Relaxed structures: Fm-3m SrS(100) on Fd-3m Si(100)

8 cells of SrS(100) on 9 of Si(100), with [010] along [011]; the film is strained by −4.4% and −4.4% in the plane and +1.4% along its normal. The learned potential PET-MAD placed the film on the substrate, for up to three pairs of terminations. DFT then relaxed up to 6 Å on each side of the interface, with the rest of the substrate held and the rest of the film rigid, and the same atoms of each slab alone.

The interface (18 H, 48 S, 153 Si and 48 Sr atoms), relaxed in r2SCAN+rVV10:
267
Lattice="11.5209 0 0 0 11.5209 0 0 0 56" pbc="T T F"
H 1.923 1.66 7.529
H 5.763 1.66 7.529
H 9.603 1.66 7.529
H 1.923 5.5 7.529
H 5.763 5.5 7.529
H 9.603 5.5 7.529
H 1.923 9.34 7.529
H 5.763 9.34 7.529
H 9.603 9.34 7.529
H 1.915 3.691 8.679
H 5.755 3.691 8.679
H 9.595 3.691 8.679
H 1.915 7.531 8.679
H 5.755 7.531 8.679
H 9.595 7.531 8.679
H 1.915 11.371 8.679
H 5.755 11.371 8.679
H 9.595 11.371 8.679
Si 1.92 2.223 8.903
Si 5.76 2.223 8.903
Si 9.6 2.223 8.903
Si 1.92 6.063 8.903
Si 5.76 6.063 8.903
Si 9.6 6.063 8.903
Si 1.92 9.904 8.903
Si 5.76 9.904 8.903
Si 9.6 9.904 8.903
Si 3.839 1.896 10.194
Si 7.679 1.896 10.194
Si 11.52 1.896 10.194
Si 3.839 5.736 10.194
Si 7.679 5.736 10.194
Si 11.52 5.736 10.194
Si 3.839 9.576 10.194
Si 7.679 9.576 10.194
Si 11.52 9.576 10.194
Si 0 3.818 11.55
Si 3.841 3.818 11.55
Si 7.681 3.818 11.55
Si 0 7.658 11.55
Si 3.841 7.658 11.55
Si 7.681 7.658 11.55
Si 0 11.498 11.55
Si 3.841 11.498 11.55
Si 7.681 11.498 11.55
Si 1.92 0.002 12.906
Si 5.76 0.002 12.906
Si 9.6 0.002 12.906
Si 1.92 3.842 12.906
Si 5.76 3.842 12.906
Si 9.6 3.842 12.906
Si 1.92 7.683 12.906
Si 5.76 7.683 12.906
Si 9.6 7.683 12.906
Si 1.92 1.92 14.261
Si 5.76 1.92 14.261
Si 9.601 1.92 14.261
Si 1.92 5.76 14.261
Si 5.76 5.76 14.261
Si 9.601 5.76 14.261
Si 1.92 9.601 14.261
Si 5.76 9.601 14.261
Si 9.601 9.601 14.261
Si 0 1.92 15.619
Si 3.84 1.92 15.619
Si 7.681 1.92 15.619
Si 0 5.76 15.619
Si 3.84 5.76 15.619
Si 7.681 5.76 15.619
Si 0 9.601 15.619
Si 3.84 9.601 15.619
Si 7.681 9.601 15.619
Si 0 0 16.977
Si 3.84 0 16.977
Si 7.681 0 16.977
Si 0 3.84 16.977
Si 3.84 3.84 16.977
Si 7.681 3.84 16.977
Si 0 7.681 16.977
Si 3.84 7.681 16.977
Si 7.681 7.681 16.977
Si 1.92 0 18.334
Si 5.76 0 18.334
Si 9.601 0 18.334
Si 1.92 3.84 18.334
Si 5.76 3.84 18.334
Si 9.601 3.84 18.334
Si 1.92 7.681 18.334
Si 5.76 7.681 18.334
Si 9.601 7.681 18.334
Si 1.92 1.92 19.692
Si 5.76 1.92 19.692
Si 9.601 1.92 19.692
Si 1.92 5.76 19.692
Si 5.76 5.76 19.692
Si 9.601 5.76 19.692
Si 1.92 9.601 19.692
Si 5.76 9.601 19.692
Si 9.601 9.601 19.692
Si 0 1.92 21.05
Si 3.84 1.92 21.05
Si 7.681 1.92 21.05
Si 0 5.76 21.05
Si 3.84 5.76 21.05
Si 7.681 5.76 21.05
Si 0 9.601 21.05
Si 3.84 9.601 21.05
Si 7.681 9.601 21.05
Si 0 0 22.408
Si 3.84 0 22.408
Si 7.681 0 22.408
Si 0 3.84 22.408
Si 3.84 3.84 22.408
Si 7.681 3.84 22.408
Si 0 7.681 22.408
Si 3.84 7.681 22.408
Si 7.681 7.681 22.408
Si 1.92 0 23.765
Si 5.76 0 23.765
Si 9.601 0 23.765
Si 1.92 3.84 23.765
Si 5.76 3.84 23.765
Si 9.601 3.84 23.765
Si 1.92 7.681 23.765
Si 5.76 7.681 23.765
Si 9.601 7.681 23.765
Si 1.92 1.92 25.123
Si 5.76 1.92 25.123
Si 9.601 1.92 25.123
Si 1.92 5.76 25.123
Si 5.76 5.76 25.123
Si 9.601 5.76 25.123
Si 1.92 9.601 25.123
Si 5.76 9.601 25.123
Si 9.601 9.601 25.123
Si 0.002 5.761 26.419
Si 3.846 1.855 26.485
Si 7.675 1.896 26.528
Si 0.002 1.987 26.476
Si 3.837 5.76 26.504
Si 7.693 5.759 26.473
Si 0.001 9.534 26.477
Si 7.675 9.624 26.528
Si 3.846 9.666 26.485
Si 11.508 0 27.719
Si 3.816 3.772 27.809
Si 7.702 3.845 27.84
Si 3.816 7.748 27.809
Si 7.703 7.674 27.839
Si 0.012 3.93 27.853
Si 0.012 7.591 27.854
Si 3.9 0.001 27.968
Si 7.607 0 27.998
Si 1.865 0.003 29.109
Si 5.756 3.747 29.13
Si 5.756 7.773 29.13
Si 9.638 0.003 29.191
Si 1.937 3.841 29.229
Si 9.607 3.908 29.232
Si 9.606 7.612 29.233
Si 1.937 7.68 29.231
Si 5.724 0.001 29.547
Si 5.093 5.76 30.013
Si 10.404 1.928 30.206
Si 10.409 9.596 30.195
Si 1.248 1.88 30.32
Si 1.249 9.644 30.317
Si 2.76 5.76 30.414
Si 6.455 2.086 30.632
Si 10.034 5.76 30.618
Si 6.454 9.435 30.632
S 8.565 5.759 32.5
S 2.725 5.76 32.672
S 5.609 2.843 32.754
S 5.609 8.676 32.754
Sr 11.451 0 32.894
Sr 8.617 2.801 32.864
Sr 8.617 8.718 32.86
Sr 2.686 2.791 32.99
Sr 5.699 5.76 33.006
Sr 2.685 8.729 32.988
Sr 5.694 -0.001 33.134
S 2.841 -0.001 33.309
Sr 11.409 5.76 33.29
S 8.56 11.519 33.285
S 11.4 2.928 33.388
S 11.4 8.592 33.387
S 5.657 5.759 35.984
S 2.805 2.917 36.134
Sr 5.662 2.856 36.15
S 8.5 2.916 36.128
S 2.805 8.601 36.133
S 8.5 8.602 36.128
Sr 11.407 2.848 36.22
Sr 2.769 5.759 36.24
Sr 8.554 5.759 36.213
Sr 5.662 8.662 36.15
Sr 11.407 8.67 36.219
Sr 2.764 11.519 36.182
S 5.669 11.52 36.18
Sr 8.573 11.519 36.154
S 11.432 11.52 36.245
S 11.422 5.759 36.261
Sr 2.777 2.879 39.225
S 5.657 2.879 39.225
Sr 8.538 2.879 39.225
S 11.418 2.879 39.225
S 2.777 5.759 39.225
Sr 5.657 5.759 39.225
S 8.538 5.759 39.225
Sr 11.418 5.759 39.225
Sr 2.777 8.639 39.225
S 5.657 8.639 39.225
Sr 8.538 8.639 39.225
S 11.418 8.639 39.225
S 2.777 11.519 39.225
Sr 5.657 11.519 39.225
S 8.538 11.519 39.225
Sr 11.418 11.519 39.225
S 2.777 2.879 42.279
Sr 5.657 2.879 42.279
S 8.538 2.879 42.279
Sr 11.418 2.879 42.279
Sr 2.777 5.759 42.279
S 5.657 5.759 42.279
Sr 8.538 5.759 42.279
S 11.418 5.759 42.279
S 2.777 8.639 42.279
Sr 5.657 8.639 42.279
S 8.538 8.639 42.279
Sr 11.418 8.639 42.279
Sr 2.777 11.519 42.279
S 5.657 11.519 42.279
Sr 8.538 11.519 42.279
S 11.418 11.519 42.279
S 2.782 0.003 45.32
Sr 5.661 0.001 45.34
S 8.542 0.003 45.32
Sr 11.422 0.001 45.34
Sr 2.781 2.881 45.34
S 5.662 2.883 45.32
Sr 8.542 2.881 45.34
S 11.422 2.883 45.32
S 2.782 5.763 45.32
Sr 5.661 5.761 45.34
S 8.542 5.763 45.32
Sr 11.422 5.761 45.34
Sr 2.781 8.642 45.34
S 5.662 8.643 45.32
Sr 8.542 8.642 45.34
S 11.422 8.643 45.32
Sr 2.783 0 48.33
Sr 8.543 0 48.33
Sr 5.663 2.88 48.33
Sr 11.423 2.88 48.33
Sr 2.783 5.761 48.33
Sr 8.543 5.761 48.33
Sr 5.663 8.641 48.33
Sr 11.423 8.641 48.33
S 5.663 0.001 48.375
S 11.424 0.001 48.375
S 2.783 2.881 48.375
S 8.543 2.881 48.375
S 5.663 5.762 48.375
S 11.424 5.762 48.375
S 2.783 8.642 48.375
S 8.543 8.642 48.375

The strained slab of Fm-3m SrS(100) alone (48 S and 48 Sr atoms), relaxed in r2SCAN+rVV10:
96
Lattice="11.5209 0 0 0 11.5209 0 0 0 28.8" pbc="T T F"
Sr 2.762 2.872 6.822
S 5.642 2.873 6.778
Sr 8.522 2.872 6.823
S 11.403 2.872 6.777
S 2.763 5.753 6.779
Sr 5.642 5.752 6.825
S 8.521 5.753 6.779
Sr 11.403 5.752 6.825
Sr 2.762 8.632 6.822
S 5.643 8.632 6.778
Sr 8.522 8.632 6.823
S 11.403 8.633 6.777
S 2.762 11.513 6.777
Sr 5.642 11.512 6.824
S 8.523 11.513 6.777
Sr 11.403 11.512 6.826
S 2.759 2.873 9.831
Sr 5.64 2.872 9.811
S 8.52 2.873 9.831
Sr 11.4 2.872 9.81
Sr 2.76 5.752 9.811
S 5.639 5.753 9.833
Sr 8.52 5.752 9.811
S 11.4 5.753 9.832
S 2.759 8.634 9.831
Sr 5.64 8.633 9.811
S 8.52 8.634 9.831
Sr 11.401 8.633 9.811
Sr 2.76 11.513 9.811
S 5.639 11.514 9.832
Sr 8.52 11.513 9.811
S 11.4 11.514 9.831
Sr 2.758 2.871 12.873
S 5.638 2.871 12.873
Sr 8.518 2.871 12.873
S 11.399 2.871 12.873
S 2.758 5.751 12.873
Sr 5.638 5.751 12.873
S 8.518 5.751 12.873
Sr 11.399 5.751 12.873
Sr 2.758 8.632 12.873
S 5.638 8.632 12.873
Sr 8.518 8.632 12.873
S 11.399 8.632 12.873
S 2.758 11.512 12.873
Sr 5.638 11.512 12.873
S 8.518 11.512 12.873
Sr 11.399 11.512 12.873
S 2.758 2.871 15.928
Sr 5.638 2.871 15.928
S 8.518 2.871 15.928
Sr 11.399 2.871 15.928
Sr 2.758 5.751 15.928
S 5.638 5.751 15.928
Sr 8.518 5.751 15.928
S 11.399 5.751 15.928
S 2.758 8.632 15.928
Sr 5.638 8.632 15.928
S 8.518 8.632 15.928
Sr 11.399 8.632 15.928
Sr 2.758 11.512 15.928
S 5.638 11.512 15.928
Sr 8.518 11.512 15.928
S 11.399 11.512 15.928
Sr 2.762 2.874 18.988
S 5.643 2.876 18.969
Sr 8.522 2.874 18.988
S 11.403 2.876 18.969
S 2.762 5.756 18.969
Sr 5.642 5.754 18.988
S 8.523 5.756 18.969
Sr 11.403 5.754 18.988
Sr 2.762 8.634 18.988
S 5.643 8.636 18.969
Sr 8.522 8.634 18.988
S 11.403 8.636 18.969
S 2.762 11.516 18.969
Sr 5.642 11.514 18.988
S 8.523 11.516 18.969
Sr 11.403 11.514 18.988
S 2.764 2.874 22.023
Sr 5.643 2.873 21.979
S 8.524 2.874 22.023
Sr 11.404 2.873 21.979
Sr 2.763 5.753 21.979
S 5.644 5.754 22.023
Sr 8.524 5.753 21.979
S 11.404 5.754 22.023
S 2.764 8.635 22.023
Sr 5.643 8.633 21.979
S 8.524 8.635 22.023
Sr 11.404 8.633 21.979
Sr 2.763 11.514 21.979
S 5.644 11.515 22.023
Sr 8.524 11.514 21.979
S 11.404 11.515 22.023
